Relaxed structures from a DFT study of an O vacancy near the interface of amorphous Al2O3 on amorphous InGa3Zn2O8

They can include metastable forms and reference structures, such as a clean host or a free molecule. Learned potentials proposed many of the starting structures, and made any amorphous part.

A reaction's end (Al52Ga30H2In10O157Zn20, charge +2), relaxed in r2SCAN:
271
Lattice="11 0 0 0 11 0 0 0 25.3497" pbc="T T T"
Ga 8.415 3.98 0.231
O 7.902 9.351 0.226
In 2.474 4.001 0.287
H 3.712 9.797 0.325
O 0.332 10.059 0.297
Zn 7.528 0.292 0.683
Zn 3.602 0.989 0.692
H 4.237 9.94 0.832
Ga 5.528 5.122 0.916
O 6.012 7.071 0.855
Ga 3.186 7.325 1.041
Ga 9.618 9.18 0.962
O 3.685 5.559 1.093
O 5.753 3.108 1.221
O 8.92 5.566 1.166
In 10.903 6.316 1.235
O 1.46 7.954 1.294
O 8.98 2.907 1.619
Zn 10.935 3.082 1.642
O 0.318 1.171 1.699
O 2.918 2.548 1.698
Zn 1.418 10.055 1.938
O 6.245 0.256 2.139
O 8.959 10.617 2.12
O 0.681 4.682 2.431
O 9.89 7.875 2.41
O 4.087 8.171 2.476
O 3.041 0.01 2.562
Ga 5.995 1.988 2.637
Ga 5.68 7.269 2.732
O 5.861 5.418 2.789
Zn 8.393 6.415 2.93
Ga 10.219 0.566 3.079
Ga 2.8 1.81 3.347
Zn 8.648 3.585 3.369
O 7.224 7.922 3.383
In 7.298 9.982 3.471
Ga 3.877 9.683 3.584
O 0.316 10.07 3.599
O 4.578 2.272 3.895
Zn 4.711 4.45 3.891
O 7.178 2.357 4.002
Ga 10.826 8.277 3.975
Ga 1.313 5.178 4.06
O 1.212 7.028 4.098
O 9.855 1.956 4.241
O 8.653 5.166 4.386
O 5.45 9.909 4.473
O 2.992 4.654 4.644
O 1.711 1.75 4.771
O 2.747 9.479 5.009
O 8.603 10.669 4.962
Zn 1.426 10.866 5.128
O 4.507 7.4 5.242
Ga 8.229 1.474 5.304
Zn 2.542 7.587 5.46
Ga 5.46 2.352 5.601
O 5.822 4.206 5.606
O 9.982 7.977 5.55
O 0.563 4.597 5.677
Zn 10.681 2.851 5.835
Ga 5.071 8.974 6.1
O 6.66 1.167 6.346
In 7.731 4.924 6.31
Zn 4.761 5.859 6.298
In 2.427 3.754 6.548
Zn 10.7 6.297 6.466
O 8.79 2.789 6.558
In 8.999 9.47 6.658
O 0.337 10.363 6.666
O 4.019 2.393 6.771
O 6.861 9.045 7.022
O 1.441 7.186 7.096
O 4.603 10.483 7.11
O 0.902 2.462 7.457
O 9.248 5.651 7.457
O 6.223 6.09 7.547
O 3.582 5.127 7.698
Ga 0.765 8.797 7.65
Zn 1.398 0.551 7.809
Ga 6.386 10.773 7.751
O 4.14 8.094 8.024
O 8.501 0.019 8.193
O 10.048 8.635 8.339
Ga 4.397 1.901 8.489
In 7.966 2.225 8.494
Zn 2.881 6.721 8.731
Ga 3.792 9.828 8.724
O 7.074 4.072 8.823
Ga 5.347 4.831 8.843
O 1.889 9.607 8.806
O 3.093 0.731 8.932
O 6.077 1.279 8.882
In 6.096 7.771 8.879
Ga 0.293 2.76 9.214
Zn 8.75 5.151 9.248
O 5.654 9.813 9.533
O 9.57 3.232 9.55
O 4.421 3.336 9.637
O 0.128 0.87 9.663
O 1.558 3.957 9.817
O 7.778 7.24 9.929
Ga 9.496 7.872 9.899
Ga 9.469 10.95 9.852
O 4.867 6.242 9.99
Zn 1.81 0.054 10.366
O 10.037 6.207 10.399
O 2.016 6.944 10.527
O 8.175 1.057 10.623
Zn 6.283 0.305 10.684
Ga 3.028 3.344 10.824
O 9.783 9.452 10.934
In 0.724 5.387 11.208
O 3.016 9.789 11.186
O 2.385 1.73 11.477
In 9.147 2.62 11.717
Ga 4.477 6.31 11.801
Zn 7.868 6.31 11.751
Ga 2.206 8.281 11.822
O 5.252 1.054 12.115
O 10.992 3.529 12.082
O 8.157 4.453 12.136
O 3.498 4.661 12.051
O 6.099 6.928 12.396
Zn 3.623 0.147 12.489
O 10.264 1.04 12.802
Ga 1.035 1.542 12.783
Ga 9.869 9.114 12.817
O 3.487 7.467 12.926
O 8.512 7.854 12.935
O 0.644 8.335 12.935
O 0.681 5.648 13.292
Ga 6.162 1.88 13.446
O 1.932 0.013 13.453
Ga 6.761 8.256 13.543
O 8.013 2.118 13.64
O 5.965 3.691 13.691
Zn 4.07 4.105 13.78
Al 7.815 4.098 13.84
O 6.588 10.053 13.774
Al 0.167 4.071 13.867
O 1.39 2.78 14.033
Al 0.73 7.086 14.243
O 9.72 10.025 14.409
Ga 9.44 0.946 14.582
O 9.532 4.04 14.586
O 7.5 5.614 14.798
Al 3.756 7.512 14.787
O 4.208 5.713 14.993
O 5.784 7.622 15.082
O 3.394 9.314 15.062
Al 2.014 10.469 15.114
O 5.532 1.37 15.154
O 2.109 6.841 15.257
O 10.353 7.293 15.288
Al 6.498 10.851 15.32
O 3.308 3.442 15.534
Al 5.879 5.796 15.627
Al 8.806 6.491 15.711
Al 1.511 2.513 15.813
O 0.832 4.309 15.839
Al 2.537 5.157 15.847
O 8.097 0.366 15.924
O 10.567 1.92 15.87
Al 9.971 8.999 15.9
O 2.32 0.943 16.026
O 0.694 9.656 16.036
O 8.301 8.217 16.078
Al 4.82 2.714 16.185
Al 9.867 3.589 16.38
O 5.853 4.14 16.501
O 5.772 9.812 16.519
Al 6.627 8.222 16.729
Al 4.1 9.368 16.708
O 8.17 2.889 16.948
O 9.067 5.208 16.938
O 4.11 7.655 16.996
O 6.743 6.383 17.186
Al 7.392 4.441 17.36
Al 8.06 1.229 17.479
O 2.629 5.326 17.593
O 2.955 10.188 17.649
O 4.371 1.945 17.668
O 1.627 2.581 17.756
Al 1.19 9.622 17.774
Al 2.752 1.017 17.903
Al 2.951 6.993 18.139
O 10.414 3.498 18.223
O 10.291 9.133 18.165
O 6.628 0.643 18.344
O 1.479 7.955 18.253
Al 1.308 4.341 18.38
O 9.456 0.846 18.503
Al 0.022 1.826 18.547
O 6.957 8.563 18.453
O 1.001 0.232 18.584
O 0.241 5.72 18.755
Al 7.354 6.865 18.921
Al 9.557 5.062 19.015
Al 10.846 7.458 19.009
O 7.618 4.76 19.095
O 9.094 6.867 19.11
Al 5.201 1.564 19.205
Al 6.483 10.079 19.358
Al 9.558 10.278 19.368
O 3.466 0.936 19.683
O 4.847 9.356 19.679
O 3.598 6.811 19.752
O 6.021 2.918 20.138
O 2.08 4.217 20.058
O 6.084 6.453 20.089
O 8.052 10.086 20.244
O 0.597 1.931 20.259
Al 1.129 0.179 20.475
Al 6.242 4.713 20.497
O 5.774 0.461 20.633
Al 5.021 7.833 20.642
O 2.224 9.744 20.626
O 0.251 7.539 20.743
Al 3.903 10.484 20.691
O 9.809 4.748 20.796
Al 3.079 5.512 20.795
O 10.556 10.39 20.787
Al 1.478 3.035 21.254
O 4.509 4.669 21.436
Al 6.608 1.807 21.466
Al 0.192 5.829 21.545
Al 1.838 8.162 21.555
O 6.36 8.529 21.672
O 8.314 2.245 21.949
O 1.946 6.28 21.884
O 3.72 8.156 21.923
Al 7.717 9.528 21.894
O 7.261 4.834 22.026
Al 8.849 3.999 22.088
O 1.15 0.442 22.29
O 2.859 2.451 22.255
O 0.632 4.043 22.377
O 4.024 10.893 22.534
Al 10.753 10.227 22.581
Al 4.263 3.43 22.674
O 9.234 9.074 22.718
O 7.188 0.032 22.89
O 5.738 2.469 22.861
O 10.273 6.083 23.042
Al 2.622 0.853 23.061
O 0.933 8.891 23.067
Al 8.492 1.268 23.459
Al 6.708 5.731 23.453
Al 4.306 7.881 23.528
Al 9.453 7.511 23.559
Al 5.477 10.747 23.57
O 5.156 6.396 23.661
O 10.058 0.532 23.86
O 9.279 3.866 23.879
Al 0.016 4.375 23.962
O 7.778 7.058 23.967
O 5.498 9.085 24.208
O 4.148 3.539 24.441
O 2.169 0.735 24.743
O 2.932 8.031 24.667
Al 5.828 2.59 24.761
O 6.716 4.508 24.83
Al 1.119 8.531 24.814
O 5.169 0.879 24.905
O 7.611 1.878 24.865
O 0.521 2.864 25.031
O 1.006 5.391 25.049
Al 6.773 8.122 25.012
O 10.357 7.851 25.06
Al 0.419 0.966 25.171

A reaction's end (Al52Ga30H2In10O157Zn20, charge +2), relaxed in r2SCAN:
271
Lattice="11 0 0 0 11 0 0 0 25.3497" pbc="T T T"
O 7.916 9.425 0.129
Ga 8.359 3.838 0.231
O 0.278 9.945 0.295
In 2.494 3.913 0.422
Zn 3.551 0.675 0.613
Zn 7.514 0.318 0.723
O 6.103 7.135 0.753
Ga 9.588 9.109 0.913
Ga 5.559 5.163 1.006
O 3.712 5.53 1.109
Ga 3.12 7.274 1.102
O 5.765 3.175 1.244
O 8.893 5.408 1.183
In 10.874 6.17 1.174
O 1.364 7.738 1.257
H 5.601 7.682 1.378
H 3.086 10.205 1.498
O 2.986 2.262 1.637
O 8.98 2.769 1.631
Zn 10.918 2.874 1.707
O 0.334 0.969 1.79
Zn 1.448 10.192 1.926
O 8.916 10.546 2.136
O 6.188 0.29 2.191
O 0.812 4.485 2.274
O 9.78 7.781 2.293
O 4.188 8.095 2.48
Ga 5.98 2.043 2.645
Zn 8.248 6.395 2.775
O 5.821 5.529 2.869
Ga 10.171 0.388 3.203
Zn 8.665 3.6 3.307
O 7.186 7.934 3.265
Ga 2.801 1.967 3.419
Ga 3.835 9.654 3.524
In 7.247 9.971 3.493
Ga 5.549 7.247 3.596
O 0.32 9.858 3.565
O 2.756 0.156 3.767
O 4.585 2.473 3.893
Ga 10.69 8.081 3.881
O 7.208 2.401 3.97
Zn 4.659 4.533 3.995
Ga 1.232 4.818 4.037
O 0.943 6.745 3.97
O 9.914 1.89 4.291
O 8.625 5.191 4.297
O 1.714 2.869 4.526
O 5.396 9.697 4.466
O 3.005 5.192 4.755
O 8.651 10.669 4.91
O 2.95 8.876 5.07
Zn 1.572 10.314 5.075
Ga 8.228 1.48 5.26
Zn 2.369 7.036 5.318
O 5.02 7.159 5.333
O 9.935 8.001 5.537
Ga 5.452 2.38 5.598
O 5.848 4.206 5.654
O 0.426 4.659 5.751
Zn 10.618 2.887 5.892
O 6.59 1.051 6.142
Ga 4.652 8.855 6.104
In 7.772 4.935 6.219
O 8.679 2.821 6.548
In 2.348 3.801 6.503
Zn 10.636 6.338 6.456
Zn 4.766 5.708 6.557
O 0.533 10.335 6.625
O 3.981 2.407 6.73
In 9.018 9.502 6.682
O 1.407 7.145 7.089
O 6.96 9.099 7.136
O 4.478 10.454 7.058
O 0.907 2.427 7.428
O 9.175 5.695 7.465
Ga 6.268 10.776 7.549
O 3.38 5.124 7.705
O 6.292 5.906 7.739
Ga 0.837 8.767 7.666
Zn 1.496 0.556 7.776
O 4.183 8.047 7.909
O 8.746 0.143 8.136
O 10.114 8.679 8.34
Ga 4.401 1.953 8.456
In 8.049 2.205 8.549
O 6.104 1.26 8.723
Zn 2.863 6.681 8.745
In 6.169 7.8 8.813
O 1.955 9.562 8.839
Ga 3.815 9.805 8.769
O 3.125 0.76 8.931
Ga 0.405 2.731 9.221
Ga 5.622 4.81 9.169
O 7.24 3.984 9.302
Zn 8.872 5.114 9.27
O 9.696 3.212 9.539
O 5.58 9.804 9.528
O 4.494 3.354 9.639
O 0.236 0.867 9.693
O 1.621 3.965 9.83
Ga 9.565 10.97 9.836
Ga 9.532 7.913 9.897
O 4.892 6.291 10.022
O 7.798 7.356 9.978
Zn 1.876 0.067 10.391
O 10.091 6.24 10.363
O 2.045 6.964 10.54
Zn 6.307 0.306 10.597
O 8.21 1.056 10.584
Ga 3.089 3.375 10.835
O 9.852 9.482 10.939
In 0.752 5.398 11.213
O 3.067 9.8 11.196
O 2.456 1.765 11.49
In 9.178 2.646 11.699
Zn 7.909 6.352 11.748
Ga 4.508 6.364 11.834
Ga 2.225 8.308 11.833
O 5.314 1.071 12.057
O 0.03 3.546 12.088
O 3.554 4.694 12.052
O 8.245 4.507 12.151
O 6.141 6.936 12.428
Zn 3.685 0.178 12.484
O 10.299 1.052 12.783
Ga 1.069 1.572 12.767
Ga 9.905 9.154 12.829
O 3.512 7.507 12.937
O 8.554 7.889 12.942
O 0.676 8.366 12.952
O 0.696 5.68 13.295
O 1.98 0.041 13.428
Ga 6.206 1.9 13.405
O 8.054 2.142 13.615
O 6.011 3.714 13.646
Ga 6.802 8.282 13.551
Zn 4.12 4.126 13.78
Al 7.853 4.13 13.833
O 6.606 10.079 13.758
Al 0.199 4.098 13.879
O 1.412 2.796 14.03
Al 0.752 7.114 14.261
O 9.749 10.05 14.431
Ga 9.471 0.962 14.572
O 9.561 4.059 14.595
O 7.528 5.643 14.793
Al 3.784 7.543 14.791
O 4.236 5.742 14.982
O 5.55 1.397 15.111
O 5.802 7.654 15.081
O 3.433 9.343 15.057
Al 2.054 10.498 15.088
O 2.14 6.868 15.26
O 10.381 7.316 15.315
Al 6.514 10.878 15.3
O 3.341 3.466 15.516
Al 5.905 5.829 15.615
Al 8.826 6.52 15.713
Al 1.547 2.538 15.804
O 0.879 4.336 15.827
Al 2.576 5.184 15.845
O 8.105 0.405 15.903
O 10.588 1.936 15.868
Al 10.002 9.024 15.945
O 2.357 0.967 16.01
O 0.749 9.672 16.004
O 8.312 8.24 16.067
Al 4.848 2.732 16.164
Al 9.865 3.594 16.373
O 5.872 4.164 16.468
O 5.8 9.843 16.51
Al 6.646 8.247 16.726
Al 4.132 9.394 16.703
O 9.066 5.224 16.937
O 8.171 2.914 16.953
O 4.133 7.685 17.008
O 6.745 6.409 17.18
Al 7.386 4.468 17.357
Al 8.064 1.25 17.463
O 2.672 5.343 17.596
O 3 10.224 17.648
O 4.406 1.98 17.655
O 1.658 2.601 17.74
Al 1.243 9.651 17.733
Al 2.788 1.051 17.888
Al 2.973 7.014 18.15
O 10.285 9.149 18.064
O 10.439 3.507 18.175
O 1.507 7.995 18.235
O 6.635 0.67 18.33
Al 1.308 4.367 18.338
O 1.015 0.239 18.546
O 9.465 0.847 18.467
Al 0.033 1.831 18.497
O 6.957 8.587 18.451
O 0.239 5.763 18.61
Al 9.571 5.097 18.934
Al 7.355 6.884 18.925
Al 10.863 7.476 18.947
O 7.603 4.822 19.084
O 9.104 6.907 19.082
Al 5.228 1.61 19.205
Al 6.483 10.115 19.346
Al 9.55 10.27 19.313
O 3.492 0.978 19.663
O 4.859 9.381 19.702
O 3.571 6.835 19.788
O 6.032 2.972 20.137
O 2.008 4.263 20.065
O 6.09 6.505 20.125
O 0.588 1.917 20.212
O 8.053 10.103 20.218
Al 1.105 0.169 20.434
Al 6.263 4.754 20.518
O 5.809 0.518 20.629
O 2.235 9.765 20.61
O 9.877 4.719 20.66
O 0.291 7.53 20.679
Al 5.015 7.869 20.691
O 10.557 10.336 20.728
Al 3.901 10.529 20.668
Al 3.049 5.524 20.823
Al 1.414 3.037 21.224
Al 6.643 1.882 21.473
O 4.484 4.678 21.453
Al 0.155 5.835 21.491
Al 1.835 8.164 21.538
O 6.327 8.614 21.735
O 1.891 6.25 21.928
Al 7.709 9.599 21.877
O 8.329 2.353 21.975
O 7.285 4.881 22.042
O 3.684 8.159 21.952
Al 8.979 4.208 22.131
O 1.095 0.436 22.244
O 2.794 2.466 22.245
O 0.492 3.943 22.382
Al 10.731 10.2 22.542
O 4.011 10.936 22.495
Al 4.216 3.426 22.677
O 9.215 9.082 22.677
O 9.947 6.014 22.776
O 7.197 0.093 22.889
O 5.703 2.478 22.868
Al 2.57 0.84 23.011
O 0.914 8.86 23.051
Al 8.503 1.36 23.46
Al 6.671 5.748 23.461
Al 9.401 7.488 23.467
Al 5.468 10.797 23.527
O 5.132 6.447 23.648
Al 4.255 7.918 23.569
O 10.027 0.506 23.859
O 9.313 3.777 23.948
O 7.739 7.091 23.933
Al 0.079 4 24.049
O 5.421 9.159 24.242
O 4.095 3.501 24.45
O 2.116 0.592 24.669
O 2.924 8.056 24.743
Al 5.749 2.605 24.775
Al 1.088 8.452 24.811
O 5.156 0.862 24.92
O 7.57 1.926 24.886
O 6.685 4.561 24.859
Al 6.791 8.234 24.87
O 0.979 5.194 24.981
O 10.331 7.735 24.969
O 0.531 2.633 25.108
Al 0.388 0.797 25.164

A reaction's end (Al52Ga30H2In10O157Zn20, charge +2), relaxed in r2SCAN:
271
Lattice="11 0 0 0 11 0 0 0 25.3497" pbc="T T T"
Ga 8.418 3.982 0.23
O 7.906 9.353 0.226
In 2.477 4.003 0.286
H 3.706 9.81 0.319
O 0.335 10.061 0.296
Zn 7.532 0.295 0.683
Zn 3.606 0.992 0.693
H 4.226 9.933 0.836
Ga 5.532 5.124 0.915
O 6.016 7.073 0.854
Ga 3.191 7.328 1.038
Ga 9.622 9.182 0.961
O 3.689 5.562 1.093
O 5.756 3.111 1.221
O 8.924 5.568 1.164
In 10.907 6.319 1.235
O 1.465 7.957 1.293
O 8.983 2.909 1.617
Zn 10.938 3.084 1.64
O 0.322 1.174 1.698
O 2.921 2.552 1.698
Zn 1.422 10.057 1.937
O 6.248 0.258 2.138
O 8.963 10.62 2.119
O 0.684 4.684 2.43
O 9.894 7.878 2.409
O 4.092 8.177 2.472
O 3.044 0.014 2.562
Ga 5.999 1.99 2.636
Ga 5.683 7.272 2.731
O 5.865 5.42 2.788
Zn 8.396 6.417 2.927
Ga 10.223 0.569 3.079
Ga 2.804 1.814 3.347
Zn 8.651 3.588 3.367
O 7.228 7.925 3.381
In 7.302 9.984 3.471
Ga 3.881 9.687 3.583
O 0.32 10.072 3.598
O 4.582 2.274 3.894
Zn 4.714 4.453 3.889
O 7.181 2.36 4.001
Ga 10.83 8.28 3.974
Ga 1.316 5.181 4.059
O 1.216 7.03 4.097
O 9.859 1.959 4.24
O 8.657 5.168 4.384
O 5.455 9.911 4.473
O 2.995 4.655 4.642
O 1.715 1.753 4.772
O 2.752 9.481 5.009
O 8.607 10.672 4.961
Zn 1.431 10.868 5.127
O 4.511 7.401 5.239
Ga 8.233 1.477 5.303
Zn 2.545 7.588 5.458
O 9.986 7.98 5.549
Ga 5.463 2.354 5.599
O 5.826 4.209 5.605
O 0.566 4.6 5.676
Zn 10.683 2.855 5.835
Ga 5.073 8.975 6.099
O 6.663 1.171 6.345
In 7.735 4.927 6.307
Zn 4.764 5.861 6.297
In 2.43 3.755 6.545
Zn 10.703 6.3 6.466
O 8.792 2.793 6.557
In 9.002 9.472 6.657
O 0.343 10.365 6.666
O 4.023 2.396 6.77
O 6.864 9.047 7.022
O 1.445 7.189 7.094
O 4.606 10.486 7.108
O 0.904 2.466 7.456
O 9.25 5.654 7.456
O 6.226 6.091 7.546
Ga 0.769 8.8 7.65
O 3.585 5.128 7.697
Ga 6.389 10.776 7.748
Zn 1.401 0.555 7.807
O 4.145 8.096 8.018
O 8.504 0.022 8.191
O 10.052 8.637 8.337
Ga 4.399 1.904 8.488
In 7.968 2.228 8.493
Zn 2.885 6.724 8.729
Ga 3.796 9.829 8.721
O 7.076 4.074 8.825
Ga 5.349 4.833 8.842
O 1.894 9.606 8.807
O 3.094 0.733 8.929
O 6.08 1.28 8.881
In 6.099 7.773 8.877
Ga 0.295 2.763 9.213
Zn 8.752 5.153 9.247
O 9.573 3.234 9.549
O 5.655 9.814 9.532
O 4.423 3.338 9.636
O 0.131 0.872 9.661
O 1.561 3.959 9.816
O 7.781 7.242 9.928
Ga 9.499 7.874 9.896
Ga 9.471 10.952 9.851
O 4.868 6.245 9.988
Zn 1.814 0.056 10.365
O 10.041 6.209 10.396
O 2.021 6.946 10.526
O 8.177 1.059 10.622
Zn 6.285 0.307 10.683
Ga 3.031 3.346 10.823
O 9.786 9.454 10.932
In 0.727 5.389 11.207
O 3.019 9.792 11.188
O 2.388 1.732 11.476
In 9.15 2.622 11.715
Zn 7.869 6.313 11.749
Ga 4.478 6.313 11.799
Ga 2.208 8.283 11.821
O 3.501 4.663 12.05
O 5.254 1.056 12.114
O 10.995 3.531 12.08
O 8.16 4.456 12.135
O 6.1 6.93 12.395
Zn 3.626 0.149 12.491
O 10.267 1.043 12.8
Ga 1.037 1.544 12.783
Ga 9.871 9.116 12.813
O 3.489 7.469 12.926
O 8.514 7.857 12.933
O 0.646 8.337 12.933
O 0.684 5.65 13.29
Ga 6.164 1.882 13.445
O 1.934 0.015 13.453
Ga 6.762 8.258 13.542
O 8.015 2.12 13.639
O 5.968 3.694 13.69
Zn 4.073 4.108 13.78
Al 7.817 4.1 13.839
O 6.59 10.055 13.774
Al 0.169 4.072 13.866
O 1.393 2.782 14.031
Al 0.733 7.088 14.241
O 9.722 10.028 14.404
Ga 9.442 0.949 14.581
O 9.535 4.042 14.585
O 7.503 5.616 14.797
Al 3.758 7.514 14.787
O 4.211 5.716 14.992
O 5.787 7.625 15.081
O 3.396 9.316 15.062
Al 2.015 10.471 15.114
O 5.535 1.372 15.153
O 2.111 6.843 15.256
O 10.355 7.295 15.284
Al 6.501 10.853 15.32
O 3.311 3.444 15.533
Al 5.881 5.798 15.627
Al 8.808 6.493 15.711
Al 1.514 2.515 15.812
O 0.835 4.311 15.837
Al 2.539 5.159 15.846
O 8.1 0.367 15.923
O 10.569 1.923 15.868
Al 9.973 9.002 15.893
O 2.322 0.945 16.026
O 0.694 9.659 16.037
O 8.304 8.22 16.077
Al 4.822 2.717 16.185
Al 9.87 3.591 16.379
O 5.855 4.143 16.5
O 5.774 9.814 16.519
Al 6.63 8.225 16.728
Al 4.102 9.37 16.708
O 8.173 2.891 16.947
O 9.07 5.21 16.937
O 4.112 7.657 16.994
O 6.746 6.386 17.185
Al 7.395 4.443 17.359
Al 8.063 1.231 17.478
O 2.631 5.328 17.593
O 2.956 10.189 17.648
O 4.374 1.947 17.668
O 1.629 2.584 17.756
Al 1.19 9.624 17.775
Al 2.754 1.018 17.903
Al 2.954 6.995 18.138
O 10.416 3.5 18.223
O 10.296 9.135 18.171
O 6.63 0.645 18.343
O 1.482 7.956 18.252
Al 1.311 4.343 18.381
O 9.458 0.848 18.503
Al 0.025 1.828 18.547
O 6.96 8.565 18.452
O 1.004 0.234 18.584
O 0.244 5.722 18.757
Al 7.357 6.867 18.92
Al 9.56 5.064 19.015
Al 10.848 7.461 19.01
O 7.621 4.761 19.094
O 9.097 6.869 19.109
Al 5.204 1.566 19.204
Al 6.487 10.082 19.358
Al 9.561 10.281 19.37
O 3.469 0.938 19.683
O 4.85 9.358 19.678
O 3.602 6.813 19.75
O 6.023 2.92 20.137
O 2.085 4.218 20.058
O 6.088 6.455 20.088
O 8.054 10.088 20.245
O 0.601 1.935 20.259
Al 1.132 0.183 20.476
Al 6.245 4.715 20.497
O 5.777 0.463 20.633
Al 5.024 7.835 20.642
O 2.226 9.746 20.625
O 0.254 7.542 20.743
Al 3.905 10.485 20.691
O 9.811 4.75 20.797
Al 3.082 5.514 20.795
O 10.559 10.395 20.789
Al 1.482 3.037 21.254
O 4.513 4.671 21.435
Al 6.611 1.809 21.465
Al 0.195 5.832 21.544
Al 1.84 8.165 21.555
O 6.363 8.53 21.673
O 8.316 2.247 21.949
O 1.95 6.283 21.883
O 3.723 8.159 21.922
Al 7.719 9.53 21.894
O 7.264 4.836 22.025
Al 8.851 4 22.087
O 1.154 0.444 22.291
O 2.863 2.453 22.254
O 0.636 4.046 22.376
O 4.027 10.894 22.534
Al 10.757 10.23 22.582
Al 4.267 3.433 22.673
O 9.237 9.076 22.718
O 7.191 0.033 22.89
O 5.741 2.471 22.86
O 10.278 6.086 23.043
Al 2.626 0.856 23.061
O 0.935 8.893 23.067
Al 8.495 1.27 23.458
Al 6.712 5.734 23.452
Al 4.309 7.883 23.526
Al 9.456 7.513 23.558
Al 5.48 10.749 23.571
O 5.159 6.398 23.659
O 10.062 0.535 23.86
O 9.283 3.869 23.878
Al 0.019 4.38 23.961
O 7.781 7.061 23.966
O 5.5 9.087 24.209
O 4.152 3.542 24.44
O 2.174 0.738 24.744
O 2.935 8.033 24.664
Al 5.832 2.592 24.761
O 6.719 4.51 24.829
Al 1.123 8.532 24.812
O 5.172 0.881 24.905
O 7.614 1.88 24.864
O 0.525 2.867 25.03
O 1.01 5.394 25.048
Al 6.777 8.124 25.011
O 10.36 7.854 25.06
Al 0.423 0.969 25.171
